Relaxed surfaces of Cd2P2O7 (C2/m)

Miller indices refer to the conventional cell with roughly a = 6.8 Å, b = 8.9 Å, c = 4.6 Å, beta = 102.3°. A slab's termination, or an adsorbate's site, needn't be the most stable one. Unless it was free, the lattice is the bulk crystal's, which may come from another functional.

A (110) slab (4 Cd, 14 O and 4 P atoms), relaxed in r2SCAN:
22
Lattice="4.6066 0 0 0.6766 5.571 0 0 0 23.6706" pbc="T T F"
O 2.122 1.574 7.091
O 4.206 5.034 7.365
Cd 0.723 3.177 7.639
P 2.991 0.728 8.007
O 4.066 1.617 8.67
O 2.041 0.287 9.236
O 1.511 3.656 9.64
P 2.289 4.776 10.33
Cd 4.638 2.165 10.793
O 3.52 4.195 11.003
O 0.77 0.054 11.275
O 3.16 1.5 12.396
O 1.086 2.93 12.668
Cd 4.575 4.96 12.877
P 2.318 2.349 13.34
O 3.096 3.47 14.031
O 1.889 1.267 14.435
O 5.148 5.508 15
P 0.939 0.826 15.663
Cd 3.884 3.948 16.031
O 0.401 2.091 16.306
O 2.484 5.551 16.58

A (021) slab (8 Cd, 28 O and 8 P atoms), relaxed in r2SCAN:
44
Lattice="6.8176 0 0 -2.5023 6.3503 0 0 0 27.3935" pbc="T T F"
O 3.676 4.436 7.323
O 4.02 0.625 8.365
P 3.284 4.021 8.67
O 1.963 3.162 8.814
Cd 1.948 0.959 8.917
O -0.355 1.177 8.947
Cd -0.201 3.489 9.314
P 5.141 0.489 9.368
O 4.397 3.345 9.509
O 2.934 5.292 9.622
O -0.454 5.57 10.322
O 4.722 0.879 10.802
O -0.143 2.936 11.51
O 1.54 1.125 11.732
Cd 4.396 2.912 11.757
P -0.841 5.871 11.779
O 2.263 3.462 12.018
O 4.646 5.256 12.176
P 1.078 2.558 12.326
Cd 2.481 5.782 12.463
O 0.245 5.533 12.784
O 4.548 1.605 13.59
O 0.763 2.451 13.803
O 2.563 4.873 14.61
Cd 0.328 4.624 14.93
P 4.233 1.499 15.067
O -1.838 5.15 15.218
O 3.047 0.595 15.375
Cd 0.914 1.144 15.637
P 3.649 4.536 15.614
O 3.771 2.931 15.661
O 5.454 1.121 15.884
O 0.589 3.177 16.592
O 3.262 4.836 17.072
O -0.126 5.114 17.772
O 0.914 0.711 17.884
P 0.17 3.567 18.026
Cd 5.511 0.567 18.079
O 5.666 2.879 18.447
Cd 3.362 3.097 18.477
O 3.348 0.894 18.58
P 2.027 0.035 18.723
O 1.29 3.431 19.028
O -0.868 5.971 20.07

A (110) slab (6 Cd, 21 O and 6 P atoms), relaxed in r2SCAN with the first 15 atoms held:
33
Lattice="4.6066 0 0 0.6766 5.571 0 0 0 29.0205" pbc="T T F"
O 0.769 0.109 11.131
O 3.422 4.108 11.109
O 3.161 1.445 12.54
O 1.184 3.017 12.562
Cd 4.607 4.94 12.87
P 2.321 2.413 13.367
O 3.161 3.477 14.065
O 1.627 1.554 14.51
O 0.769 5.202 14.955
P 0.932 0.696 15.654
Cd 3.93 3.739 16.151
O 2.069 0.091 16.459
O 4.699 1.663 16.481
O 2.484 2.999 17.89
O 5.114 4.571 17.912
O 2.201 1.481 7.059
O 4.359 4.994 7.281
Cd 0.823 3.105 7.584
P 3.108 0.654 7.955
O 4.151 1.575 8.627
O 2.214 0.15 9.197
O 1.506 3.631 9.605
P 2.299 4.739 10.296
Cd 4.597 2.173 10.791
Cd 3.262 0.935 18.229
P 1.631 3.94 18.725
O 2.424 5.048 19.416
O 1.039 2.958 19.824
O 3.709 1.533 20.393
P 4.752 2.454 21.065
Cd 2.43 0.003 21.436
O 4.178 3.685 21.739
O 1.052 1.627 21.962
